Relaxed structures from a DFT study of these cases:
- the reaction Zr(HCOO)2* + HCOOH(g) → Zr(HCOO)3* + H* (on O) at a top Zr atom (originally bonded to 6 O) on bare monoclinic ZrO2(-111)
- a top Zr atom (originally bonded to 6 O) carrying 3 HCOO (the surface has 3 H on its O atoms) on bare monoclinic ZrO2(-111)
- a top Zr atom (originally bonded to 6 O) carrying 2 HCOO (the surface has 2 H on its O atoms) on bare monoclinic ZrO2(-111)

They can include metastable forms and reference structures, such as a clean host or a free molecule. Learned potentials proposed many of the starting structures, and made any amorphous part.

A slab (C3H6O78Zr36), relaxed in r2SCAN+rVV10 with the first 36 atoms held:
123
Lattice="11.9703 0 0 -4.9808 11.1149 0 0 0 27.5" pbc="T T F"
O 8.003 3.232 6
O 2.352 6.937 6
O -3.298 10.642 6
O 10.682 0.442 6.446
O 5.031 4.147 6.446
O -0.619 7.852 6.446
O 4.436 0.532 6.537
O -1.214 4.237 6.537
O 5.106 7.942 6.537
O 8.232 0.659 6.926
Zr 9.528 2.347 6.899
O 2.582 4.364 6.926
Zr 3.877 6.052 6.899
O -3.069 8.069 6.926
Zr -1.773 9.757 6.899
O 1.8 2.027 7.142
O 8.12 5.732 7.142
O 2.47 9.437 7.142
Zr 3.832 2.599 7.155
Zr -1.819 6.304 7.155
Zr 4.501 10.009 7.155
Zr 6.307 0.128 7.431
Zr 0.589 0.353 7.428
Zr 0.657 3.833 7.431
Zr 6.909 4.058 7.428
Zr 6.976 7.538 7.431
Zr 1.258 7.763 7.428
O 5.876 2.143 7.948
O 0.226 5.848 7.948
O 6.546 9.553 7.948
O -0.562 2.257 8.149
O 5.758 5.962 8.149
O 0.108 9.667 8.149
O 8.593 3.098 8.498
O 2.943 6.803 8.498
O -2.708 10.508 8.498
O 3.759 2.97 9.128
O -1.892 6.619 9.141
O 4.445 10.368 9.142
O 6.699 0.189 9.51
O 1.042 3.915 9.535
O 7.357 7.614 9.511
O 0.262 0.329 9.75
O 6.564 4.016 9.727
O 0.917 7.708 9.743
Zr 6.205 9.486 10.038
Zr 5.543 2.075 10.065
Zr -0.11 5.77 10.088
O 4.264 0.457 10.204
O 4.919 7.893 10.233
O -1.393 4.164 10.296
Zr 6.037 6.005 10.277
Zr 0.402 9.696 10.279
Zr -0.275 2.322 10.352
Zr 8.602 3.544 10.5
Zr 2.948 7.3 10.522
O -1.582 9.141 10.535
Zr -2.67 11.005 10.467
O 9.751 1.709 10.577
O 4.097 5.451 10.579
Zr 8.436 0.14 10.773
Zr 2.848 3.862 10.791
Zr -2.823 7.545 10.753
O 1.813 1.907 11.107
O 8.082 5.563 11.089
O 2.46 9.305 11.088
O 7.315 1.965 11.275
O 1.652 5.674 11.338
O -4.014 9.393 11.281
O 4.534 2.92 11.604
O -1.097 6.721 11.649
O 5.264 10.364 11.681
O 6.034 6.505 12.345
O 0.361 10.062 12.318
O -0.227 2.675 12.443
O -2.402 11.028 12.586
O 8.927 3.585 12.657
O 3.246 7.329 12.653
O -3.238 7.473 12.849
O 8.122 0.075 12.881
O 2.613 3.796 12.985
Zr 1.529 1.732 13.208
Zr 7.731 5.426 13.197
Zr -3.628 9.466 13.349
O 6.488 3.834 13.384
Zr 2.08 9.233 13.361
Zr 7.704 2.035 13.534
Zr 1.893 5.758 13.518
O -0.043 5.146 13.584
Zr 5.22 10.768 13.639
O 0.3 0.188 13.743
O 5.719 1.397 13.654
Zr 4.565 3.056 13.729
Zr -1.199 7.017 13.724
O 0.865 7.539 13.685
Zr 5.028 7.436 13.823
Zr -0.55 10.851 13.925
Zr -1.376 3.629 13.995
O 6.462 8.951 14.002
O 9.812 1.6 14.16
O 9.497 5.477 14.171
O -1.81 9.093 14.284
O 3.982 9.213 14.307
O 3.262 1.548 14.385
O 3.702 6.079 14.73
O 1 10.026 14.806
O 6.581 6.281 14.885
O 0.653 2.76 14.976
H 3.975 5.346 15.341
O 8.328 3.417 15.367
O 1.768 4.625 15.538
O 4.797 3.891 15.579
H 7.088 6.679 15.598
O 7.514 1.415 15.732
H 5.626 4.367 15.716
C 1.296 3.516 15.801
O -0.849 6.61 15.886
O -1.106 4.373 16.117
C 7.977 2.49 16.166
C -0.971 5.55 16.547
H 1.428 3.118 16.815
H 8.085 2.651 17.247
H -0.943 5.658 17.643

A slab (C3H6O78Zr36), relaxed in r2SCAN+rVV10 with the first 36 atoms held:
123
Lattice="11.9703 0 0 -4.9808 11.1149 0 0 0 27.5" pbc="T T F"
O 8.003 3.232 6
O 2.352 6.937 6
O -3.298 10.642 6
O 10.682 0.442 6.446
O 5.031 4.147 6.446
O -0.619 7.852 6.446
O 4.436 0.532 6.537
O -1.214 4.237 6.537
O 5.106 7.942 6.537
O 8.232 0.659 6.926
Zr 9.528 2.347 6.899
O 2.582 4.364 6.926
Zr 3.877 6.052 6.899
O -3.069 8.069 6.926
Zr -1.773 9.757 6.899
O 1.8 2.027 7.142
O 8.12 5.732 7.142
O 2.47 9.437 7.142
Zr 3.832 2.599 7.155
Zr -1.819 6.304 7.155
Zr 4.501 10.009 7.155
Zr 6.307 0.128 7.431
Zr 0.589 0.353 7.428
Zr 0.657 3.833 7.431
Zr 6.909 4.058 7.428
Zr 6.976 7.538 7.431
Zr 1.258 7.763 7.428
O 5.876 2.143 7.948
O 0.226 5.848 7.948
O 6.546 9.553 7.948
O -0.562 2.257 8.149
O 5.758 5.962 8.149
O 0.108 9.667 8.149
O 8.593 3.098 8.498
O 2.943 6.803 8.498
O -2.708 10.508 8.498
O 3.762 2.958 9.124
O -1.894 6.628 9.14
O 4.438 10.358 9.142
O 6.703 0.192 9.509
O 1.03 3.914 9.527
O 7.362 7.616 9.518
O 0.255 0.324 9.739
O 6.564 4.02 9.734
O 0.916 7.716 9.736
Zr 5.565 2.063 10.03
Zr 6.206 9.484 10.036
Zr -0.109 5.779 10.091
O 4.27 0.464 10.202
O 4.928 7.884 10.246
Zr -0.29 2.315 10.347
O -1.393 4.163 10.291
Zr 6.035 6.018 10.313
Zr 0.404 9.692 10.282
Zr 8.599 3.557 10.509
Zr 2.95 7.285 10.528
Zr -2.669 11.006 10.465
O 9.739 1.716 10.572
O 4.098 5.43 10.567
O -1.571 9.142 10.555
Zr 8.439 0.146 10.778
Zr 2.79 3.888 10.75
Zr -2.826 7.544 10.758
O 1.801 1.897 11.075
O 8.077 5.568 11.114
O 2.471 9.289 11.103
O 7.304 1.981 11.28
O 1.654 5.694 11.317
O -4.002 9.407 11.284
O 4.537 2.932 11.581
O -1.105 6.697 11.645
O 5.276 10.393 11.653
O 0.393 10.109 12.31
O -0.238 2.672 12.445
O 6.029 6.474 12.396
O 3.317 7.261 12.65
O -2.38 11.059 12.598
O 8.931 3.592 12.667
O 8.128 0.086 12.872
O 2.517 3.759 12.871
O -3.225 7.482 12.854
Zr 1.538 1.752 13.185
Zr 7.735 5.454 13.238
Zr 2.108 9.219 13.345
Zr -3.62 9.469 13.352
Zr 4.568 3.128 13.533
O 6.531 3.825 13.543
O 0.882 7.544 13.544
Zr 7.74 2.04 13.562
Zr 1.988 5.76 13.609
Zr 5.248 10.765 13.613
O 5.734 1.432 13.656
O 0.043 5.154 13.653
Zr -1.152 7.043 13.707
O 0.321 0.18 13.757
Zr 4.976 7.377 13.945
Zr -0.511 10.893 13.906
Zr -1.351 3.652 14.013
O 6.452 8.914 13.964
O 9.82 1.588 14.169
O -2.418 5.499 14.154
O 4.234 5.142 14.273
O -1.783 9.112 14.269
O 4.011 9.252 14.277
O 3.307 1.668 14.361
O 1.021 10.016 14.797
O 0.646 2.732 14.987
O 6.647 6.342 14.954
H 4.062 5.235 15.222
O 3.121 6.962 15.233
O 8.553 3.461 15.388
O 1.942 4.477 15.557
H 7.197 6.85 15.558
H 2.704 7.666 15.739
O 7.45 1.61 15.786
C 1.339 3.428 15.816
O -0.761 6.683 15.87
O -0.995 4.446 16.141
C 8.086 2.607 16.195
C -0.831 5.624 16.546
H 1.399 3.034 16.839
H 8.238 2.754 17.275
H -0.724 5.746 17.637

A slab (C3H6O78Zr36), relaxed in r2SCAN+rVV10 with the first 36 atoms held:
123
Lattice="11.9703 0 0 -4.9808 11.1149 0 0 0 27.5" pbc="T T F"
O 8.003 3.232 6
O 2.352 6.937 6
O -3.298 10.642 6
O 10.682 0.442 6.446
O 5.031 4.147 6.446
O -0.619 7.852 6.446
O 4.436 0.532 6.537
O -1.214 4.237 6.537
O 5.106 7.942 6.537
O 8.232 0.659 6.926
Zr 9.528 2.347 6.899
O 2.582 4.364 6.926
Zr 3.877 6.052 6.899
O -3.069 8.069 6.926
Zr -1.773 9.757 6.899
O 1.8 2.027 7.142
O 8.12 5.732 7.142
O 2.47 9.437 7.142
Zr 3.832 2.599 7.155
Zr -1.819 6.304 7.155
Zr 4.501 10.009 7.155
Zr 6.307 0.128 7.431
Zr 0.589 0.353 7.428
Zr 0.657 3.833 7.431
Zr 6.909 4.058 7.428
Zr 6.976 7.538 7.431
Zr 1.258 7.763 7.428
O 5.876 2.143 7.948
O 0.226 5.848 7.948
O 6.546 9.553 7.948
O -0.562 2.257 8.149
O 5.758 5.962 8.149
O 0.108 9.667 8.149
O 8.593 3.098 8.498
O 2.943 6.803 8.498
O -2.708 10.508 8.498
O 3.768 2.952 9.121
O -1.892 6.622 9.143
O 4.435 10.355 9.146
O 6.702 0.193 9.512
O 1.026 3.912 9.524
O 7.362 7.62 9.517
O 0.245 0.312 9.738
O 6.562 4.013 9.735
O 0.925 7.719 9.73
Zr 5.564 2.061 10.049
Zr 6.206 9.487 10.044
Zr -0.124 5.781 10.083
O 4.269 0.468 10.218
O 4.922 7.886 10.238
O -1.39 4.162 10.311
Zr 6.044 6.012 10.296
Zr 0.403 9.695 10.284
Zr -0.289 2.303 10.35
Zr 8.6 3.544 10.508
Zr 2.961 7.304 10.519
O -1.572 9.144 10.536
Zr -2.675 10.996 10.469
O 9.733 1.71 10.562
O 4.097 5.441 10.584
Zr 2.804 3.863 10.716
Zr 8.437 0.139 10.794
Zr -2.822 7.551 10.767
O 1.797 1.878 11.057
O 8.104 5.562 11.083
O 2.462 9.293 11.106
O 7.298 1.97 11.294
O 1.665 5.695 11.293
O -3.998 9.403 11.292
O 4.54 2.959 11.596
O -1.063 6.744 11.647
O 5.262 10.388 11.669
O 6.081 6.507 12.343
O 0.377 10.092 12.32
O -0.252 2.62 12.439
O -2.391 11.055 12.61
O 8.905 3.579 12.67
O 3.254 7.318 12.7
O 2.449 3.702 12.812
O -3.206 7.467 12.849
O 8.113 0.07 12.896
Zr 1.53 1.726 13.194
Zr 7.774 5.452 13.211
Zr 1.99 5.681 13.433
Zr 2.085 9.225 13.371
Zr -3.621 9.453 13.378
Zr 7.692 2.039 13.578
Zr 4.506 3.273 13.563
O 6.502 3.871 13.553
O 0.006 5.117 13.565
Zr 5.221 10.722 13.643
O 5.703 1.495 13.689
Zr -1.133 7.021 13.732
O 0.937 7.497 13.742
O 0.308 0.157 13.803
Zr 5.017 7.295 13.895
O 6.432 8.886 13.891
Zr -0.516 10.942 13.904
Zr -1.355 3.626 13.99
O 4.044 5.29 14.12
O -2.403 5.473 14.149
O 9.813 1.572 14.171
O -1.775 9.108 14.268
O 3.972 9.183 14.337
O 3.288 1.725 14.357
O 1 10.063 14.804
O 6.718 6.344 14.89
O 0.699 2.806 14.978
O 8.449 3.429 15.399
O 1.868 4.654 15.517
H 6.588 5.726 15.614
O 7.507 1.492 15.805
C 1.327 3.57 15.796
O -0.802 6.618 15.896
O -1.056 4.381 16.131
H 3.594 6.28 16.131
O 4.097 7.106 16.072
C 8.084 2.523 16.209
H 3.514 7.845 16.286
C -0.943 5.56 16.557
H 1.393 3.214 16.832
H 8.28 2.661 17.283
H -0.95 5.676 17.654

A slab (C3H6O78Zr36), relaxed in r2SCAN+rVV10 with the first 36 atoms held:
123
Lattice="11.9703 0 0 -4.9808 11.1149 0 0 0 27.5" pbc="T T F"
O 8.003 3.232 6
O 2.352 6.937 6
O -3.298 10.642 6
O 10.682 0.442 6.446
O 5.031 4.147 6.446
O -0.619 7.852 6.446
O 4.436 0.532 6.537
O -1.214 4.237 6.537
O 5.106 7.942 6.537
O 8.232 0.659 6.926
Zr 9.528 2.347 6.899
O 2.582 4.364 6.926
Zr 3.877 6.052 6.899
O -3.069 8.069 6.926
Zr -1.773 9.757 6.899
O 1.8 2.027 7.142
O 8.12 5.732 7.142
O 2.47 9.437 7.142
Zr 3.832 2.599 7.155
Zr -1.819 6.304 7.155
Zr 4.501 10.009 7.155
Zr 6.307 0.128 7.431
Zr 0.589 0.353 7.428
Zr 0.657 3.833 7.431
Zr 6.909 4.058 7.428
Zr 6.976 7.538 7.431
Zr 1.258 7.763 7.428
O 5.876 2.143 7.948
O 0.226 5.848 7.948
O 6.546 9.553 7.948
O -0.562 2.257 8.149
O 5.758 5.962 8.149
O 0.108 9.667 8.149
O 8.593 3.098 8.498
O 2.943 6.803 8.498
O -2.708 10.508 8.498
O 3.774 2.974 9.127
O -1.888 6.638 9.133
O 4.44 10.367 9.146
O 6.705 0.203 9.512
O 1.033 3.913 9.522
O 7.362 7.618 9.511
O 0.25 0.32 9.741
O 6.563 4.012 9.733
O 0.918 7.72 9.736
Zr 6.202 9.486 10.041
Zr 5.556 2.068 10.055
Zr -0.111 5.776 10.082
O 4.26 0.474 10.176
O 4.919 7.886 10.224
Zr -0.287 2.313 10.348
O -1.394 4.159 10.276
Zr 6.043 6.009 10.277
Zr 0.406 9.704 10.282
Zr 8.604 3.548 10.508
Zr 2.949 7.298 10.524
Zr -2.671 11.008 10.466
O 9.739 1.71 10.577
O 4.108 5.443 10.596
O -1.559 9.146 10.575
Zr 2.803 3.88 10.737
Zr 8.437 0.144 10.794
Zr -2.825 7.548 10.751
O 1.803 1.894 11.06
O 8.097 5.563 11.084
O 2.468 9.297 11.093
O 7.301 1.976 11.305
O 1.662 5.691 11.298
O -3.997 9.406 11.281
O 4.534 2.945 11.624
O -1.113 6.678 11.632
O 5.261 10.366 11.675
O 6.1 6.555 12.323
O 0.429 10.223 12.291
O -0.235 2.682 12.432
O -2.364 11.074 12.6
O 8.937 3.597 12.667
O 3.256 7.316 12.679
O 2.472 3.751 12.846
O -3.206 7.478 12.845
O 8.122 0.074 12.904
Zr 1.545 1.748 13.182
Zr 7.796 5.458 13.216
Zr 2.109 9.238 13.34
Zr -3.608 9.471 13.355
O 6.519 3.895 13.501
Zr 2.004 5.724 13.515
O 0.855 7.571 13.469
Zr 7.715 2.051 13.575
Zr 4.521 3.305 13.592
Zr 5.24 10.716 13.646
O 0.315 0.172 13.73
O 0.047 5.141 13.653
Zr -1.137 7.051 13.688
O 5.722 1.534 13.772
Zr 5.034 7.275 13.837
Zr -0.494 10.968 13.892
Zr -1.341 3.635 14.003
O 6.489 8.898 13.987
O 9.834 1.566 14.149
O 4.102 5.347 14.15
O -2.397 5.498 14.173
O -1.769 9.12 14.254
O 4.012 9.145 14.295
O 3.287 1.738 14.353
O 0.994 10.015 14.79
O 6.689 6.319 14.917
O 0.612 2.689 14.996
O 8.535 3.423 15.362
H 7.221 6.931 15.435
O 1.955 4.384 15.58
O 2.338 6.926 15.563
O 7.556 1.518 15.818
C 1.318 3.357 15.836
H 1.518 7.389 15.804
O -0.668 6.682 15.868
C 8.162 2.54 16.196
O -1.001 4.455 16.153
H 2.449 6.194 16.188
C -0.795 5.624 16.549
H 1.349 2.957 16.859
H 8.382 2.695 17.263
H -0.694 5.752 17.642

A slab (C3H6O78Zr36), relaxed in r2SCAN+rVV10 with the first 36 atoms held:
123
Lattice="11.9703 0 0 -4.9808 11.1149 0 0 0 27.5" pbc="T T F"
O 8.003 3.232 6
O 2.352 6.937 6
O -3.298 10.642 6
O 10.682 0.442 6.446
O 5.031 4.147 6.446
O -0.619 7.852 6.446
O 4.436 0.532 6.537
O -1.214 4.237 6.537
O 5.106 7.942 6.537
O 8.232 0.659 6.926
Zr 9.528 2.347 6.899
O 2.582 4.364 6.926
Zr 3.877 6.052 6.899
O -3.069 8.069 6.926
Zr -1.773 9.757 6.899
O 1.8 2.027 7.142
O 8.12 5.732 7.142
O 2.47 9.437 7.142
Zr 3.832 2.599 7.155
Zr -1.819 6.304 7.155
Zr 4.501 10.009 7.155
Zr 6.307 0.128 7.431
Zr 0.589 0.353 7.428
Zr 0.657 3.833 7.431
Zr 6.909 4.058 7.428
Zr 6.976 7.538 7.431
Zr 1.258 7.763 7.428
O 5.876 2.143 7.948
O 0.226 5.848 7.948
O 6.546 9.553 7.948
O -0.562 2.257 8.149
O 5.758 5.962 8.149
O 0.108 9.667 8.149
O 8.593 3.098 8.498
O 2.943 6.803 8.498
O -2.708 10.508 8.498
O 3.761 2.973 9.127
O -1.888 6.633 9.143
O 4.447 10.38 9.139
O 6.697 0.18 9.511
O 1.044 3.917 9.532
O 7.364 7.626 9.509
O 0.259 0.327 9.746
O 6.561 4.014 9.734
O 0.925 7.716 9.742
Zr 6.204 9.481 10.042
Zr 5.543 2.074 10.063
Zr -0.113 5.777 10.089
O 4.264 0.448 10.208
O 4.908 7.898 10.177
Zr -0.277 2.327 10.334
O -1.396 4.173 10.286
Zr 6.057 6.01 10.275
Zr 0.387 9.695 10.283
Zr 8.592 3.576 10.525
Zr 2.965 7.286 10.508
O -1.583 9.143 10.545
Zr -2.677 10.997 10.46
O 9.754 1.718 10.582
O 4.11 5.446 10.6
Zr 8.45 0.158 10.757
Zr 2.85 3.863 10.79
Zr -2.834 7.529 10.774
O 1.81 1.903 11.098
O 8.084 5.584 11.093
O 2.464 9.298 11.1
O 7.31 1.956 11.27
O 1.654 5.678 11.334
O -4.013 9.4 11.297
O 4.507 2.877 11.604
O -1.089 6.73 11.654
O 5.254 10.361 11.677
O 6.059 6.625 12.276
O -0.21 2.714 12.418
O 0.386 10.055 12.358
O 3.24 7.35 12.647
O -2.372 11.034 12.583
O 8.928 3.552 12.653
O 8.115 0.062 12.874
O -3.21 7.506 12.881
O 2.621 3.816 12.991
Zr 1.527 1.762 13.191
O 6.467 3.817 13.274
Zr 7.622 5.5 13.311
Zr 2.187 9.159 13.26
Zr -3.627 9.48 13.368
Zr 7.706 2.035 13.5
Zr 1.893 5.783 13.518
O -0.037 5.181 13.586
Zr 5.215 10.779 13.64
O 0.303 0.224 13.689
O 5.722 1.386 13.724
Zr 4.578 3.081 13.731
Zr -1.21 7.006 13.738
O 0.874 7.596 13.72
Zr -1.375 3.638 13.943
Zr 5.131 7.407 13.887
Zr -0.614 10.888 13.87
O 6.467 9.02 14.018
O 9.495 5.452 14.13
O 9.812 1.619 14.158
O -1.776 9.147 14.306
O 3.968 9.231 14.329
O 3.263 1.543 14.371
O 3.639 6.131 14.742
O 6.504 6.271 14.776
O 1.066 10.064 14.919
O 0.657 2.77 14.958
O 8.091 3.3 15.4
H 3.883 5.429 15.383
H 1.585 10.7 15.439
O 4.842 3.917 15.547
O 1.745 4.641 15.544
O 7.572 1.193 15.705
H 5.609 4.498 15.662
C 1.266 3.535 15.8
O -0.899 6.573 15.892
O -1.181 4.335 16.081
C 7.844 2.326 16.172
C -1.07 5.507 16.534
H 1.356 3.147 16.822
H 7.873 2.484 17.259
H -1.112 5.603 17.63

A slab (C3H6O78Zr36), relaxed in r2SCAN+rVV10 with the first 36 atoms held:
123
Lattice="11.9703 0 0 -4.9808 11.1149 0 0 0 27.5" pbc="T T F"
O 8.003 3.232 6
O 2.352 6.937 6
O -3.298 10.642 6
O 10.682 0.442 6.446
O 5.031 4.147 6.446
O -0.619 7.852 6.446
O 4.436 0.532 6.537
O -1.214 4.237 6.537
O 5.106 7.942 6.537
O 8.232 0.659 6.926
Zr 9.528 2.347 6.899
O 2.582 4.364 6.926
Zr 3.877 6.052 6.899
O -3.069 8.069 6.926
Zr -1.773 9.757 6.899
O 1.8 2.027 7.142
O 8.12 5.732 7.142
O 2.47 9.437 7.142
Zr 3.832 2.599 7.155
Zr -1.819 6.304 7.155
Zr 4.501 10.009 7.155
Zr 6.307 0.128 7.431
Zr 0.589 0.353 7.428
Zr 0.657 3.833 7.431
Zr 6.909 4.058 7.428
Zr 6.976 7.538 7.431
Zr 1.258 7.763 7.428
O 5.876 2.143 7.948
O 0.226 5.848 7.948
O 6.546 9.553 7.948
O -0.562 2.257 8.149
O 5.758 5.962 8.149
O 0.108 9.667 8.149
O 8.593 3.098 8.498
O 2.943 6.803 8.498
O -2.708 10.508 8.498
O 3.76 2.972 9.127
O -1.892 6.619 9.142
O 4.446 10.373 9.142
O 6.698 0.189 9.51
O 1.041 3.915 9.534
O 7.361 7.617 9.51
O 0.261 0.329 9.749
O 6.563 4.016 9.729
O 0.92 7.709 9.742
Zr 6.205 9.485 10.04
Zr 5.545 2.071 10.061
Zr -0.111 5.772 10.088
O 4.264 0.456 10.205
O 4.914 7.896 10.212
O -1.391 4.164 10.3
Zr 6.043 6.008 10.274
Zr 0.401 9.694 10.28
Zr -0.277 2.321 10.352
Zr 8.601 3.549 10.503
Zr 2.952 7.302 10.522
O -1.584 9.142 10.534
Zr -2.672 11.003 10.469
O 9.75 1.712 10.578
O 4.104 5.45 10.594
Zr 8.438 0.141 10.773
Zr 2.844 3.862 10.784
Zr -2.825 7.545 10.759
O 1.809 1.908 11.107
O 8.087 5.563 11.093
O 2.462 9.305 11.091
O 7.312 1.966 11.274
O 1.653 5.673 11.336
O -4.012 9.396 11.285
O 4.523 2.909 11.6
O -1.088 6.729 11.649
O 5.262 10.367 11.68
O 6.071 6.563 12.313
O 0.361 10.051 12.319
O -0.233 2.665 12.448
O -2.404 11.037 12.591
O 8.917 3.58 12.654
O 3.252 7.328 12.655
O 8.12 0.077 12.883
O -3.232 7.477 12.856
O 2.611 3.786 12.98
Zr 1.53 1.734 13.211
Zr 7.728 5.444 13.216
O 6.473 3.846 13.377
Zr 2.088 9.232 13.363
Zr -3.627 9.467 13.357
Zr 7.706 2.039 13.53
Zr 1.898 5.75 13.512
O 5.712 1.403 13.626
O -0.029 5.14 13.587
Zr 5.218 10.763 13.642
Zr 4.576 3.06 13.704
Zr -1.187 7.024 13.725
O 0.879 7.537 13.698
O 0.3 0.19 13.757
Zr 5.042 7.424 13.814
Zr -0.548 10.85 13.921
Zr -1.381 3.629 13.99
O 6.46 8.945 13.969
O -2.446 5.476 14.133
O 9.79 1.597 14.178
O -1.796 9.1 14.28
O 3.984 9.213 14.315
O 3.275 1.559 14.397
O 3.725 6.02 14.691
O 1.01 10.044 14.805
O 6.523 6.244 14.871
O 0.643 2.759 14.98
O 8.342 3.486 15.321
H 3.998 5.318 15.334
H 6.203 5.494 15.401
O 4.815 3.883 15.619
O 1.767 4.616 15.556
O 7.417 1.547 15.749
C 1.256 3.524 15.816
O -0.855 6.612 15.883
C 7.91 2.623 16.147
O -1.119 4.377 16.115
H 4.483 3.421 16.392
C -0.999 5.556 16.544
H 1.322 3.147 16.846
H 7.974 2.839 17.223
H -1.006 5.668 17.64

A slab (C3H6O78Zr36), relaxed in r2SCAN+rVV10 with the first 36 atoms held:
123
Lattice="11.9703 0 0 -4.9808 11.1149 0 0 0 27.5" pbc="T T F"
O 8.003 3.232 6
O 2.352 6.937 6
O -3.298 10.642 6
O 10.682 0.442 6.446
O 5.031 4.147 6.446
O -0.619 7.852 6.446
O 4.436 0.532 6.537
O -1.214 4.237 6.537
O 5.106 7.942 6.537
O 8.232 0.659 6.926
Zr 9.528 2.347 6.899
O 2.582 4.364 6.926
Zr 3.877 6.052 6.899
O -3.069 8.069 6.926
Zr -1.773 9.757 6.899
O 1.8 2.027 7.142
O 8.12 5.732 7.142
O 2.47 9.437 7.142
Zr 3.832 2.599 7.155
Zr -1.819 6.304 7.155
Zr 4.501 10.009 7.155
Zr 6.307 0.128 7.431
Zr 0.589 0.353 7.428
Zr 0.657 3.833 7.431
Zr 6.909 4.058 7.428
Zr 6.976 7.538 7.431
Zr 1.258 7.763 7.428
O 5.876 2.143 7.948
O 0.226 5.848 7.948
O 6.546 9.553 7.948
O -0.562 2.257 8.149
O 5.758 5.962 8.149
O 0.108 9.667 8.149
O 8.593 3.098 8.498
O 2.943 6.803 8.498
O -2.708 10.508 8.498
O 3.764 2.97 9.124
O -1.886 6.633 9.145
O 4.442 10.37 9.145
O 6.697 0.186 9.517
O 1.037 3.917 9.529
O 7.368 7.624 9.512
O 0.246 0.313 9.742
O 6.567 4.018 9.735
O 0.925 7.721 9.734
Zr 6.208 9.483 10.047
Zr 5.529 2.086 10.09
Zr -0.113 5.775 10.086
O 4.26 0.453 10.214
O 4.912 7.895 10.19
Zr -0.277 2.32 10.334
O -1.396 4.17 10.29
Zr 6.051 6.01 10.272
Zr 0.393 9.707 10.284
Zr 8.6 3.553 10.508
Zr 2.959 7.295 10.491
O -1.575 9.145 10.544
Zr -2.683 10.994 10.462
O 9.745 1.713 10.571
O 4.112 5.459 10.608
Zr 8.445 0.152 10.774
Zr 2.852 3.848 10.777
Zr -2.818 7.545 10.774
O 1.796 1.884 11.062
O 8.105 5.575 11.082
O 2.451 9.303 11.098
O 7.312 1.958 11.283
O 1.669 5.69 11.314
O -4.004 9.396 11.303
O 4.505 2.911 11.623
O -1.067 6.736 11.657
O 5.249 10.357 11.687
O 6.12 6.632 12.289
O -0.234 2.68 12.413
O 0.386 10.088 12.358
O 3.222 7.39 12.635
O -2.379 11.052 12.589
O 8.918 3.586 12.656
O 8.102 0.05 12.897
O 2.491 3.733 12.902
O -3.189 7.48 12.881
Zr 1.531 1.755 13.177
Zr 7.752 5.452 13.209
O 6.47 3.888 13.28
Zr 2.154 9.18 13.266
Zr -3.626 9.459 13.389
Zr 7.662 2.043 13.514
Zr 1.973 5.73 13.456
O -0.007 5.158 13.589
O 0.296 0.18 13.728
O 5.693 1.489 13.724
Zr -1.151 7.011 13.748
Zr 5.224 10.734 13.656
Zr 4.52 3.335 13.822
Zr 5.031 7.298 13.808
O 0.922 7.569 13.757
Zr -0.609 11.006 13.851
Zr -1.353 3.621 13.956
O 6.463 8.913 13.985
O 9.816 1.591 14.138
O -2.435 5.453 14.149
O 3.971 5.512 14.138
O 3.249 1.643 14.349
O 3.963 9.149 14.331
O -1.757 9.163 14.283
O 6.552 6.203 14.882
O 1.047 10.124 14.911
O 0.664 2.786 14.958
H 6.217 5.409 15.342
O 8.149 3.33 15.361
H 1.56 10.758 15.439
O 1.845 4.62 15.51
O 7.547 1.254 15.714
C 1.296 3.546 15.784
O 5.108 3.572 15.752
O -0.864 6.576 15.903
O -1.146 4.337 16.1
C 7.832 2.394 16.156
H 4.505 4.03 16.344
C -1.038 5.51 16.547
H 1.35 3.183 16.819
H 7.817 2.59 17.235
H -1.084 5.612 17.643
